Relaxed point defects in Ag2InAlTe4 (I-4)

Each is one defect in a periodic cell, named by the atoms that it adds and removes. Nearby atoms may have rearranged, and its site needn't be the most stable one. Unless it was free, the lattice is the bulk crystal's, which may come from another functional.

One Te vacancy (Ag12Al6In6Te23, charge +2), relaxed in r2SCAN:
47
Lattice="-9.671 3.2237 -6.2327 -3.2237 9.671 6.2327 3.2237 9.671 -6.2327" pbc="T T T"
Ag -6.393 9.671 -9.337
Te -8.115 11.329 -7.871
Te -1.712 11.385 -7.887
Te -4.765 14.487 -7.905
Te -8.129 17.785 -7.879
Te -4.708 8.033 -7.76
In -6.388 12.892 -6.305
In -6.491 6.415 -6.242
Ag -9.619 9.662 -6.243
Ag -3.121 9.756 -6.179
Ag -9.501 16.092 -6.21
Te -4.939 17.682 -4.697
Te -4.885 4.794 -4.596
Te -7.995 8.127 -4.611
Te -4.929 11.185 -4.617
Te 1.531 11.21 -4.617
Te -1.606 14.617 -4.623
Te -8.011 21.051 -4.63
Te -1.517 8.159 -4.545
Te -8.015 14.445 -4.549
Al -6.939 16.531 -3.572
Ag -2.829 12.465 -3.497
Ag -9.691 6.45 -3.172
Al -6.465 3.257 -3.139
Ag -3.204 6.452 -3.099
Al -6.442 9.634 -3.124
Al 0.031 9.717 -3.051
Ag -9.84 12.863 -3.093
Al 0 16.073 -3.119
Te -7.977 11.267 -1.736
Te -1.588 17.695 -1.74
Te -1.536 4.806 -1.604
Te -4.906 8.117 -1.644
Te -11.419 14.544 -1.593
Te -1.464 11.223 -1.518
Ag -6.458 6.453 -0.064
In -9.688 9.772 -0.106
In -3.243 3.244 -0.004
In -3.203 9.615 -0.002
Ag -0.085 19.297 -0.005
Ag -6.812 12.434 0.402
In -2.638 16.488 0.489
Te -1.678 7.905 1.608
Te -4.698 11.323 1.654
Te -1.558 14.292 1.703
Ag -6.548 9.753 3.043
Al -3.263 12.9 3.197

One Te vacancy (Ag12Al6In6Te23, charge -2), loosely relaxed in r2SCAN:
47
Lattice="-9.671 3.2237 -6.2327 -3.2237 9.671 6.2327 3.2237 9.671 -6.2327" pbc="T T T"
Ag -6.262 9.508 -9.258
Te -8.112 11.334 -7.944
Te -1.675 11.34 -7.886
Te -8.115 17.873 -7.879
Te -4.745 14.469 -7.839
In -6.384 6.509 -6.29
In -6.595 12.986 -6.258
Ag -3.25 9.657 -6.23
Ag -9.712 16.351 -6.131
Te -1.469 8.181 -4.699
Te -4.947 11.279 -4.679
Te -8.008 14.722 -4.655
Te -7.961 8.185 -4.616
Te 1.543 11.248 -4.588
Te -1.574 14.663 -4.626
Te -4.954 17.689 -4.566
Te -8.002 21.064 -4.579
Te -4.883 4.838 -4.54
Ag -3.004 12.66 -3.364
Ag -9.702 13.044 -3.266
Ag -3.106 6.602 -3.169
Al -6.445 3.245 -3.1
Ag -9.659 6.494 -3.121
Al -6.421 9.75 -3.134
Al -0.049 9.669 -3.149
Al -5.934 15.631 -2.965
Al -0.07 16.205 -3.038
Te -7.944 11.377 -1.729
Te -1.523 4.779 -1.64
Te -4.917 8.182 -1.645
Te -7.745 17.472 -1.643
Te -1.454 11.285 -1.549
Te -11.383 14.512 -1.513
Te -1.736 17.428 -1.494
In -4.028 15.39 -0.349
In -3.236 3.255 -0.007
Ag 0.01 6.494 -0.04
Ag -6.514 6.577 0.022
In -9.587 9.749 -0.005
In -3.211 9.718 -0.007
Ag -0.164 19.2 -0.019
Ag -6.576 12.721 0.247
Te -1.701 7.986 1.624
Te -4.685 11.399 1.699
Te -1.712 14.567 1.724
Ag -6.342 9.561 3.105
Al -3.064 12.944 3.165

One Te vacancy (Ag12Al6In6Te23, charge +1, atomic moments summing to 0.6 μB), relaxed in r2SCAN:
47
Lattice="-9.671 3.2237 -6.2327 -3.2237 9.671 6.2327 3.2237 9.671 -6.2327" pbc="T T T"
Ag -6.425 9.59 -9.366
Te -8.124 11.353 -7.89
Te -1.714 11.361 -7.912
Te -4.784 14.476 -7.918
Te -8.155 17.806 -7.92
Te -4.709 8.02 -7.736
In -6.501 6.379 -6.255
Ag -9.585 9.63 -6.297
In -6.402 12.887 -6.296
Ag -3.104 9.767 -6.154
Ag -9.401 16.125 -6.13
Te -1.582 14.601 -4.672
Te -4.981 17.667 -4.721
Te -4.874 4.804 -4.574
Te -7.984 8.116 -4.614
Te -1.529 8.165 -4.551
Te -4.918 11.201 -4.611
Te 1.495 11.195 -4.61
Te -7.993 21.029 -4.632
Te -8.014 14.396 -4.492
Al -7.045 16.58 -3.632
Ag -2.809 12.482 -3.477
Ag -9.718 6.45 -3.188
Al -6.461 3.252 -3.145
Ag -3.174 6.477 -3.079
Al -6.433 9.636 -3.132
Ag -9.92 12.857 -3.064
Al -0.075 9.726 -3.046
Te -1.722 17.58 -1.871
Te -7.977 11.276 -1.754
Te -1.512 4.766 -1.637
Te -4.912 8.127 -1.629
Te -1.443 11.293 -1.464
Te -11.493 14.454 -1.484
Ag -6.471 6.439 -0.068
In -9.691 9.761 -0.145
In -3.23 3.227 -0.043
In -3.195 9.644 -0.004
Ag -0.264 19.116 -0.015
Ag -6.814 12.453 0.385
In -2.101 16.959 0.928
Te -1.643 7.895 1.54
Te -4.694 11.346 1.633
Te -1.609 14.231 1.66
Ag -6.549 9.762 2.966
Al -3.245 6.459 3.062
Al -3.188 12.856 3.195

One Te vacancy (Ag12Al6In6Te23, charge -1, atomic moments summing to 0.5 μB), relaxed in r2SCAN:
47
Lattice="-9.671 3.2237 -6.2327 -3.2237 9.671 6.2327 3.2237 9.671 -6.2327" pbc="T T T"
Ag -6.479 9.577 -9.424
Te -4.698 8.011 -7.877
Te -8.1 11.338 -7.893
Te -1.675 11.347 -7.875
Te -4.75 14.461 -7.852
Te -8.141 17.806 -7.857
In -6.418 6.493 -6.267
Ag -9.652 9.694 -6.258
Ag -3.224 9.702 -6.188
In -6.525 12.974 -6.221
Ag -9.667 16.256 -6.072
Te -1.478 8.135 -4.714
Te -7.976 8.164 -4.598
Te 1.554 11.212 -4.604
Te -4.931 11.268 -4.603
Te -1.539 14.652 -4.622
Te -7.999 21.045 -4.589
Te -4.89 4.83 -4.549
Te -7.92 14.706 -4.532
Te -4.888 17.691 -4.549
Ag -2.819 12.541 -3.422
Al -0.012 9.62 -3.165
Ag -9.672 13.015 -3.189
Al -6.444 3.234 -3.103
Ag -9.676 6.471 -3.123
Ag -3.122 6.56 -3.147
Al -6.421 9.695 -3.103
Al -0.014 16.189 -3.055
Al -6.179 16.02 -2.878
Te -8.009 11.259 -1.691
Te -1.517 4.787 -1.641
Te -4.904 8.14 -1.626
Te -11.374 14.577 -1.593
Te -1.384 11.209 -1.529
Te -1.614 17.535 -1.529
In -3.902 15.712 -0.592
In -3.209 3.241 -0.011
Ag -6.492 6.511 0.009
In -9.657 9.674 0.016
In -3.188 9.676 -0.004
Ag -0.049 19.293 -0.022
Ag -6.757 12.531 0.363
Te -1.841 14.554 1.522
Te -1.648 7.984 1.64
Te -4.688 11.359 1.676
Al -3.121 12.97 3.101
Ag -6.341 9.626 3.15

One Al vacancy (Ag12Al5In6Te24, charge -3), relaxed in r2SCAN:
47
Lattice="-9.671 3.2237 -6.2327 -3.2237 9.671 6.2327 3.2237 9.671 -6.2327" pbc="T T T"
Ag -6.488 16.09 -9.265
Ag -6.309 9.604 -9.21
Te -8.134 11.314 -7.914
Te -1.705 11.324 -7.879
Te -4.75 14.417 -7.801
Te -8.149 17.83 -7.793
In -6.394 6.611 -6.278
Ag -3.377 9.597 -6.337
Ag -9.657 9.674 -6.233
In -6.598 12.943 -6.157
In -0.045 12.897 -6.236
Ag -9.66 22.532 -6.233
Ag -9.587 15.981 -6.145
Ag -3.317 16.259 -6.148
Te -4.924 4.747 -4.65
Te -1.529 8.123 -4.694
Te -4.903 11.202 -4.631
Te 1.53 11.193 -4.603
Te -1.576 14.596 -4.593
Te -7.967 21.022 -4.609
Te -8.036 8.144 -4.533
Te -7.846 14.673 -4.486
Te -5.051 17.573 -4.481
Ag -9.649 13.008 -3.278
Ag -3.226 6.451 -3.191
Al -6.458 3.246 -3.118
Al -0.03 9.615 -3.142
Al -6.457 9.727 -3.114
Al -0.005 16.111 -3.082
Ag -3.308 12.922 -2.992
Te -4.975 14.698 -1.76
Te -7.978 11.299 -1.658
Te -7.881 17.489 -1.739
Te -1.531 4.764 -1.639
Te -4.933 8.12 -1.648
Te -1.514 11.207 -1.642
Te -11.354 14.579 -1.586
Te -1.552 17.646 -1.611
Ag -6.294 12.976 -0.095
In -3.253 15.916 -0.061
In -3.24 9.682 -0.012
In -9.49 9.64 0.061
Te -1.691 7.982 1.632
Te -4.776 11.37 1.648
Te -1.61 14.411 1.676
Ag -6.504 9.583 2.979
Al -3.176 12.879 3.125

One Al vacancy (Ag12Al5In6Te24, charge -2, atomic moments summing to 0.7 μB), relaxed in r2SCAN:
47
Lattice="-9.671 3.2237 -6.2327 -3.2237 9.671 6.2327 3.2237 9.671 -6.2327" pbc="T T T"
Ag -6.316 9.603 -9.254
Al -3.241 12.912 -9.342
Ag -6.483 16.103 -9.265
Te -8.135 11.297 -7.909
Te -1.699 11.318 -7.883
Te -4.746 14.432 -7.802
Te -8.15 17.826 -7.79
In -6.392 6.575 -6.274
Ag -3.348 9.614 -6.307
Ag -9.665 9.671 -6.224
In -0.044 12.892 -6.238
In -6.596 12.952 -6.189
Ag -9.661 22.532 -6.228
Ag -9.576 15.981 -6.137
Ag -3.323 16.27 -6.136
Te -1.542 8.132 -4.665
Te -4.921 4.74 -4.639
Te -8.027 8.132 -4.553
Te -4.916 11.213 -4.637
Te 1.54 11.2 -4.599
Te -1.579 14.606 -4.6
Te -7.965 21.006 -4.61
Te -7.838 14.657 -4.48
Te -5.054 17.576 -4.459
Ag -9.65 13.004 -3.273
Ag -3.234 6.448 -3.176
Al -0.014 9.628 -3.141
Al -6.458 9.712 -3.119
Al -0.001 16.108 -3.088
Ag -3.293 12.911 -3.05
Te -7.979 11.294 -1.669
Te -5.003 14.669 -1.74
Te -7.853 17.51 -1.714
Te -1.537 4.769 -1.634
Te -4.94 8.115 -1.646
Te -1.512 11.219 -1.635
Te -11.354 14.572 -1.597
Te -1.55 17.655 -1.618
Ag -6.327 12.962 -0.064
In -3.265 15.975 -0.06
In -9.484 9.63 0.049
In -3.24 9.671 -0.018
Te -1.69 7.984 1.634
Te -4.773 11.37 1.638
Te -1.617 14.408 1.653
Ag -6.49 9.591 2.97
Al -3.188 12.888 3.126

One In vacancy (Ag12Al6In5Te24, charge -3), relaxed in r2SCAN:
47
Lattice="-9.671 3.2237 -6.2327 -3.2237 9.671 6.2327 3.2237 9.671 -6.2327" pbc="T T T"
Ag -6.442 12.892 -12.418
Ag -6.622 9.788 -9.257
Ag -6.289 16.006 -9.253
Te -4.777 8.072 -7.863
Te -1.711 11.358 -7.883
Te -8.126 17.768 -7.856
Te -8.028 11.573 -7.704
Te -4.871 14.206 -7.717
Ag -9.552 9.751 -6.34
Ag -3.342 15.992 -6.316
In -6.452 6.509 -6.235
In -0.013 12.858 -6.215
Ag -3.33 9.804 -6.126
Ag -9.591 16.03 -6.124
Te -7.79 14.484 -4.758
Te -4.88 4.754 -4.659
Te -5.133 11.32 -4.733
Te -8.004 8.146 -4.565
Te -1.58 8.18 -4.636
Te 1.535 11.2 -4.553
Te -1.566 14.572 -4.58
Te -4.921 17.619 -4.597
Te -7.974 21.03 -4.564
Al -6.311 9.698 -3.172
Ag -3.311 12.715 -3.22
Ag -9.558 13.042 -3.225
Al -6.614 16.095 -3.177
Al -6.492 3.354 -3.062
Ag -3.233 6.463 -3.135
Al 0.022 16.096 -3.111
Ag -3.255 19.326 -3.126
Al 0.043 9.555 -3.035
Te -7.968 11.191 -1.678
Te -4.929 14.59 -1.715
Te -1.524 4.779 -1.608
Te -4.939 8.073 -1.569
Te -1.518 11.224 -1.636
Te -11.362 14.567 -1.633
Te -1.524 17.652 -1.617
Ag -6.42 12.884 -0.079
In -3.183 9.648 -0.02
In -9.65 9.689 0.005
In -3.292 16.101 -0.009
Te -4.765 11.355 1.622
Te -1.681 14.433 1.616
Te -1.638 7.973 1.65
Al -3.222 12.906 3.119

One interstitial Te atom (Ag12Al6In6Te25, charge -2), loosely relaxed in r2SCAN:
49
Lattice="-9.671 3.2237 -6.2327 -3.2237 9.671 6.2327 3.2237 9.671 -6.2327" pbc="T T T"
Ag -6.16 9.993 -9.092
Te -4.777 14.496 -7.87
Te -8.169 17.897 -7.948
Te -8.129 11.429 -7.814
Te -1.773 11.431 -7.775
Te -4.652 8.076 -7.732
Ag -9.589 9.581 -6.309
In -6.38 6.453 -6.219
In -6.41 12.923 -6.175
Ag -2.971 9.541 -6.076
Te -8.212 14.595 -4.836
Te -5.105 17.682 -4.835
Te -1.293 7.973 -4.589
Te -7.953 8.148 -4.592
Te -4.841 11.151 -4.65
Te 1.557 11.219 -4.623
Te -1.557 14.602 -4.629
Te -7.951 21.176 -4.647
Te -4.818 4.855 -4.515
Te -10.746 17.63 -4.115
Al -6.782 16.242 -3.394
Ag -9.8 12.923 -3.219
Al -6.424 3.315 -3.114
Ag -9.702 6.502 -3.147
Al -6.423 9.709 -3.126
Al 0 9.696 -3.121
Ag -3.405 13.033 -3.126
Ag -3.123 6.563 -3.036
Ag -3.747 19.036 -2.9
Te -5.075 14.969 -2.065
Te -7.967 11.352 -1.761
Te -1.428 4.711 -1.708
Te -1.606 11.256 -1.736
Te -4.905 8.203 -1.601
Te -11.308 14.532 -1.503
Te -1.685 17.451 -1.516
Ag -6.684 13.384 -0.412
In -9.696 9.852 -0.154
Ag -0.159 13.065 -0.171
Ag -0.129 19.266 -0.08
In -3.157 3.297 -0.029
Ag -6.426 6.485 -0.027
In -3.293 9.831 0.113
In -2.921 15.547 0.222
Te -4.129 13.022 0.591
Te -1.623 7.898 1.477
Te -4.525 10.416 2.564
Al -3.257 6.557 3.047
Al -3.091 12.8 2.994

One interstitial Te atom (Ag12Al6In6Te25, charge -1, atomic moments summing to 0.6 μB), loosely relaxed in r2SCAN:
49
Lattice="-9.671 3.2237 -6.2327 -3.2237 9.671 6.2327 3.2237 9.671 -6.2327" pbc="T T T"
Ag -6.193 9.957 -9.177
Te -4.772 14.511 -7.879
Te -8.16 17.858 -7.928
Te -4.678 8.08 -7.784
Te -8.111 11.421 -7.829
Te -1.776 11.44 -7.781
Ag -9.568 9.599 -6.305
In -6.382 6.483 -6.21
In -6.411 12.945 -6.201
Ag -3.059 9.593 -6.115
Te -5.041 17.663 -4.808
Te -8.133 14.607 -4.737
Te -7.947 21.188 -4.662
Te -1.388 8.042 -4.595
Te -7.95 8.16 -4.589
Te -4.861 11.186 -4.642
Te 1.579 11.212 -4.637
Te -1.531 14.607 -4.641
Te -4.834 4.88 -4.512
Al -6.665 16.249 -3.321
Ag -9.696 6.5 -3.157
Ag -9.79 12.939 -3.207
Ag -3.259 12.948 -3.166
Al -6.428 3.321 -3.118
Al -6.423 9.722 -3.122
Al 0.028 9.696 -3.127
Ag -3.145 6.565 -3.024
Ag -3.738 19.059 -2.878
Te -5.023 14.795 -2.003
Te -8.016 11.304 -1.751
Te -1.448 4.752 -1.685
Te -1.554 11.231 -1.689
Te -4.909 8.213 -1.594
Te -1.645 17.5 -1.557
Te -11.293 14.601 -1.548
Ag -6.784 13.305 -0.368
In -9.713 9.802 -0.113
Ag -0.086 12.995 -0.114
In -3.153 3.274 -0.027
Ag -6.405 6.467 -0.038
In -3.246 9.758 0.106
In -3.149 15.672 0.146
Te -4.26 12.8 0.673
Te -1.593 7.892 1.511
Te -1.205 14.529 1.931
Te -4.547 10.456 2.549
Al -3.063 12.925 3.031
Al -3.229 6.525 3.06
Ag -3.302 9.637 6.118

One interstitial Te atom (Ag12Al6In6Te25, charge -3, atomic moments summing to 0.6 μB), relaxed in r2SCAN:
49
Lattice="-9.671 3.2237 -6.2327 -3.2237 9.671 6.2327 3.2237 9.671 -6.2327" pbc="T T T"
Ag -6.18 10.009 -9.183
Te -8.139 11.455 -7.861
Te -4.799 14.504 -7.912
Te -8.132 17.791 -7.942
Te -4.571 8.161 -7.816
Te -1.819 11.469 -7.815
In -6.224 6.551 -6.206
Ag -9.635 9.731 -6.242
In -6.421 12.924 -6.209
Ag -2.962 9.588 -6.069
Te -8.177 14.619 -4.841
Te -5.041 17.691 -4.843
Te -8.009 21.224 -4.752
Te -7.945 8.182 -4.665
Te -4.868 11.153 -4.668
Te 1.57 11.217 -4.734
Te -1.549 14.601 -4.665
Te -1.286 8 -4.617
Te -4.785 4.855 -4.485
Al -6.702 16.24 -3.401
Ag -9.679 6.486 -3.251
Al -6.47 3.319 -3.171
Al 0.002 9.764 -3.166
Ag -9.755 12.949 -3.215
Ag -3.324 12.975 -3.158
Al -6.418 9.665 -3.137
Ag -3.074 6.584 -3.031
Ag -3.717 19.115 -2.947
Te -5.122 14.821 -2.065
Te -7.985 11.29 -1.77
Te -1.593 11.222 -1.747
Te -1.384 4.781 -1.648
Te -4.898 8.188 -1.643
Te -1.735 17.214 -1.462
Te -11.124 14.61 -1.432
Ag -6.742 13.279 -0.372
In -9.729 9.815 -0.153
Ag -0.199 13.027 -0.173
In -3.167 3.316 -0.089
Ag -6.408 6.478 -0.09
In -3.064 15.421 0.248
In -3.485 9.968 0.296
Te -4.205 12.902 0.694
Te -1.691 7.948 1.572
Te -1.125 14.391 2.099
Al -3.234 6.472 3.091
Te -4.404 10.442 3.134
Al -3.093 12.789 3.111
Ag -3.458 9.671 5.888

One interstitial Al atom (Ag12Al7In6Te24, charge +3), relaxed in r2SCAN:
49
Lattice="-9.671 3.2237 -6.2327 -3.2237 9.671 6.2327 3.2237 9.671 -6.2327" pbc="T T T"
Ag -6.402 9.718 -9.31
Al -3.24 12.873 -9.319
Te -1.65 11.308 -7.878
Te -4.796 14.468 -7.913
Te -4.8 7.975 -7.834
Te -8.093 11.505 -7.837
Te -8.158 17.843 -7.836
Ag -3.357 9.765 -6.377
Ag -9.456 15.994 -6.322
Ag -9.643 3.25 -6.207
In -6.474 6.402 -6.201
In -0.24 12.837 -6.016
In -6.192 13.037 -5.984
Te -8.029 8.168 -4.668
Te -4.92 4.691 -4.615
Te 1.598 11.278 -4.613
Te -1.655 14.71 -4.579
Te -4.917 17.645 -4.625
Te -8.008 21.046 -4.597
Te -1.38 8.073 -4.504
Te -4.807 11.149 -4.506
Te -8.018 14.545 -4.508
Ag -3.275 6.363 -3.151
Ag -9.695 6.571 -3.114
Al -6.474 9.631 -3.11
Al 0.028 9.894 -3.06
Ag -9.694 12.757 -3.145
Ag -3.244 12.986 -3.087
Al -6.465 16.17 -3.12
Al 0.044 6.442 -2.921
Te -1.56 4.611 -1.676
Te -4.902 8.068 -1.687
Te -1.446 17.761 -1.684
Te -7.963 11.199 -1.635
Te -1.585 11.307 -1.571
Te -11.311 14.482 -1.649
Te -5.013 14.558 -1.62
In -3.185 16.136 -0.288
Ag 0.021 6.411 -0.213
Ag -6.513 6.492 -0.092
In -3.236 9.602 -0.029
In -9.664 9.703 0.013
Ag -6.482 12.852 0.001
Te -1.625 7.907 1.52
Te -4.805 11.295 1.562
Te -1.777 14.49 1.695
Al -3.184 6.469 3.085
Ag -6.457 9.619 3.054
Al -3.232 12.669 3.099

Te in place of one Ag atom (Ag11Al6In6Te25, charge +1), loosely relaxed in r2SCAN:
48
Lattice="-9.671 3.2237 -6.2327 -3.2237 9.671 6.2327 3.2237 9.671 -6.2327" pbc="T T T"
Ag -6.421 9.681 -9.374
Te -7.047 15.603 -8.837
Te -4.713 8.03 -7.906
Te -8.129 11.31 -7.873
Te -1.653 11.346 -7.865
Te -4.592 14.265 -7.818
Te -8.468 17.981 -7.684
Ag -3.216 9.677 -6.254
In -6.414 6.543 -6.228
In -6.47 12.835 -6.2
Ag -9.55 9.644 -6.149
Te -4.837 4.762 -4.687
Te 1.392 11.008 -4.722
Te -4.882 17.661 -4.661
Te -1.622 8.094 -4.614
Te -4.817 11.232 -4.603
Te -7.965 14.599 -4.61
Te -1.569 14.632 -4.61
Te -7.964 21.022 -4.636
Te -7.93 8.126 -4.524
Al -6.322 3.173 -3.251
Al -6.376 9.691 -3.169
Ag -3.239 6.384 -3.089
Al -0.107 9.556 -3.053
Ag -9.655 12.932 -3.119
Ag -3.2 12.928 -3.115
Al -6.417 16.143 -3.138
Te -4.886 8.132 -1.651
Te -7.936 11.24 -1.694
Te -4.892 14.589 -1.663
Te -1.456 4.831 -1.595
Te -1.539 11.229 -1.639
Te -11.311 14.628 -1.637
Te -1.558 17.755 -1.625
In -3.251 3.365 -0.078
In -9.607 9.705 -0.066
Ag -12.757 12.891 -0.085
Ag -6.398 12.886 -0.065
Ag -6.427 6.492 -0.046
In -3.228 9.684 -0.005
In -3.231 16.131 -0.01
Ag -0.13 12.803 0.141
Te -1.627 8.017 1.599
Te -4.766 11.386 1.617
Te -1.71 14.469 1.668
Al -3.281 6.596 3.029
Ag -6.454 9.702 3.067
Al -3.228 12.899 3.129

Te in place of one Ag atom (Ag11Al6In6Te25, charge +2, atomic moments summing to 0.6 μB), loosely relaxed in r2SCAN:
48
Lattice="-9.671 3.2237 -6.2327 -3.2237 9.671 6.2327 3.2237 9.671 -6.2327" pbc="T T T"
Ag -6.428 9.651 -9.386
Te -6.896 15.737 -8.871
Te -4.727 8.033 -7.887
Te -8.115 11.288 -7.866
Te -1.637 11.332 -7.852
Te -4.571 14.228 -7.788
Te -8.438 18.039 -7.727
Ag -3.191 9.664 -6.256
In -6.416 6.489 -6.241
Ag -9.642 9.676 -6.184
In -6.471 12.804 -6.163
Te -4.833 4.762 -4.667
Te 1.438 11.071 -4.668
Te -4.897 17.661 -4.657
Te -7.983 8.15 -4.573
Te -1.574 8.107 -4.619
Te -4.848 11.157 -4.596
Te -7.974 14.596 -4.619
Te -1.593 14.616 -4.601
Te -7.979 21.027 -4.613
Al -6.306 3.151 -3.241
Ag -3.227 6.42 -3.107
Al -6.405 9.66 -3.099
Ag -9.66 12.939 -3.123
Ag -3.237 12.894 -3.125
Al -6.432 16.146 -3.133
Al -0.091 9.556 -3.027
Te -7.945 11.259 -1.679
Te -4.901 14.584 -1.671
Te -1.458 4.826 -1.644
Te -4.891 8.105 -1.632
Te -1.546 11.225 -1.644
Te -11.332 14.6 -1.633
Te -1.578 17.773 -1.603
In -3.25 3.39 -0.087
Ag -6.391 12.896 -0.054
Ag -6.445 6.477 -0.029
In -9.602 9.74 -0.03
In -3.24 9.692 -0.004
Ag -0.041 12.822 0.036
Ag -12.783 12.896 -0.05
In -3.221 16.104 -0.017
Te -1.654 8.034 1.613
Te -4.779 11.384 1.618
Te -1.668 14.43 1.623
Al -3.335 6.623 3.019
Ag -6.461 9.691 3.056
Al -3.206 12.883 3.101

Ag in place of one Te atom (Ag13Al6In6Te23, charge -3), loosely relaxed in r2SCAN:
48
Lattice="-9.671 3.2237 -6.2327 -3.2237 9.671 6.2327 3.2237 9.671 -6.2327" pbc="T T T"
Ag -6.23 9.705 -9.263
Ag -6.513 16.024 -9.267
Te -1.526 11.436 -7.895
Te -8.122 17.93 -7.905
Te -4.639 7.927 -7.816
Te -8.099 11.228 -7.809
Te -4.663 14.425 -7.842
Ag -3.015 9.732 -6.334
In -6.471 12.921 -6.274
Ag -9.616 3.409 -6.171
In -6.455 6.504 -6.231
In -6.395 19.347 -6.117
Te -8.196 14.524 -4.773
Te -4.841 4.737 -4.732
Te -4.978 11.07 -4.717
Te -1.507 8.156 -4.58
Te -7.98 21.137 -4.612
Te -8.063 8.099 -4.527
Te 1.503 11.2 -4.535
Te -5.071 17.546 -4.418
Te -2.182 14.846 -4.055
Ag -3.026 12.319 -3.335
Ag -3.151 6.38 -3.186
Ag -9.667 12.701 -3.173
Al -6.324 3.185 -3.122
Al -6.484 9.644 -3.072
Al 0.093 9.57 -3.109
Al -6.597 15.63 -2.951
Al -0.25 16.251 -2.88
Ag -4.319 14.77 -2.345
Te -1.357 4.729 -1.802
Te -11.268 14.55 -1.683
Te -4.903 8.068 -1.649
Te -1.422 11.086 -1.533
Te -7.856 11.275 -1.539
Te -1.583 17.877 -1.393
Ag -6.424 13.865 -0.918
Ag -0.02 13.052 -0.126
Ag -0.064 6.374 0.007
Ag -6.578 6.619 0.021
In -3.398 15.821 -0.044
In -3.282 9.666 0.058
In -3.298 3.733 0.269
Te -4.757 11.569 1.45
Te -1.837 7.845 1.653
Te -1.445 14.513 1.686
Ag -6.339 9.701 2.983
Al -3.042 12.928 2.996

Ag in place of one Al atom (Ag13Al5In6Te24, charge -2), relaxed in r2SCAN:
48
Lattice="-9.671 3.2237 -6.2327 -3.2237 9.671 6.2327 3.2237 9.671 -6.2327" pbc="T T T"
Ag -6.399 9.667 -9.292
Al -3.238 12.897 -9.346
Ag -6.495 16.089 -9.292
Te -8.167 11.304 -7.904
Te -1.697 11.338 -7.863
Te -4.781 8.057 -7.779
Te -4.765 14.414 -7.836
Te -8.155 17.828 -7.839
In -6.435 6.559 -6.215
Ag -9.665 9.657 -6.227
Ag -3.264 9.703 -6.206
In -6.566 12.909 -6.221
Ag -9.659 22.539 -6.237
Te -1.525 8.125 -4.662
Te -8.091 14.558 -4.679
Te -4.813 17.699 -4.678
Te -4.925 4.748 -4.615
Te -4.935 11.248 -4.607
Te 1.541 11.185 -4.607
Te -1.566 14.59 -4.624
Te -7.978 21.016 -4.61
Te -8.053 8.149 -4.522
Ag -3.201 6.433 -3.186
Ag -9.714 12.911 -3.207
Al -0.014 9.626 -3.136
Al -6.466 9.726 -3.117
Ag -3.227 12.906 -3.094
Ag -6.431 16.104 -3.126
Al -0.028 16.113 -3.103
Te -4.893 8.14 -1.703
Te -1.545 11.185 -1.685
Te -7.98 11.301 -1.657
Te -1.517 4.762 -1.644
Te -4.863 14.475 -1.56
Te -11.337 14.572 -1.58
Te -1.551 17.648 -1.608
Ag -6.429 6.494 -0.058
Ag -0.027 12.855 -0.058
In -3.23 3.224 -0.007
In -9.566 9.673 0.002
In -3.234 9.672 -0.018
Ag -6.395 12.868 0.046
In -3.216 15.988 -0.001
Te -1.711 7.951 1.613
Te -4.722 11.346 1.683
Te -1.596 14.408 1.673
Ag -6.457 9.663 3.082
Al -3.155 12.885 3.136

Ag in place of one Al atom (Ag13Al5In6Te24, charge -1, atomic moments summing to 0.7 μB), relaxed in r2SCAN:
48
Lattice="-9.671 3.2237 -6.2327 -3.2237 9.671 6.2327 3.2237 9.671 -6.2327" pbc="T T T"
Ag -6.385 9.652 -9.29
Al -3.238 12.887 -9.346
Ag -6.493 16.098 -9.296
Te -8.169 11.292 -7.907
Te -1.697 11.33 -7.862
Te -4.755 14.429 -7.849
Te -8.158 17.82 -7.84
Te -4.753 8.047 -7.746
In -6.549 12.913 -6.265
In -6.448 6.527 -6.205
Ag -9.673 9.659 -6.219
Ag -3.252 9.719 -6.179
Ag -9.655 22.537 -6.23
Te -8.089 14.53 -4.675
Te -4.81 17.707 -4.674
Te -4.921 4.741 -4.607
Te -1.534 8.122 -4.645
Te 1.551 11.191 -4.609
Te -4.941 11.264 -4.609
Te -1.572 14.587 -4.624
Te -7.979 21.001 -4.609
Te -8.05 8.147 -4.537
Ag -3.205 6.428 -3.173
Al -0.005 9.637 -3.15
Ag -9.714 12.898 -3.192
Ag -6.447 16.112 -3.153
Al -6.466 9.716 -3.125
Ag -3.238 12.915 -3.098
Al -0.027 16.11 -3.113
Te -4.897 8.137 -1.704
Te -1.538 11.201 -1.671
Te -7.974 11.298 -1.66
Te -1.521 4.766 -1.638
Te -4.898 14.49 -1.551
Te -11.341 14.563 -1.59
Te -1.542 17.658 -1.615
Ag -6.425 6.497 -0.053
In -3.23 3.218 -0.01
In -9.574 9.67 -0.016
In -3.238 9.667 -0.024
Ag -0.02 12.859 -0.042
In -3.209 16.024 -0.007
Ag -6.404 12.865 0.06
Te -1.712 7.957 1.613
Te -4.726 11.349 1.672
Te -1.599 14.409 1.666
Ag -6.451 9.669 3.085
Al -3.168 12.89 3.139
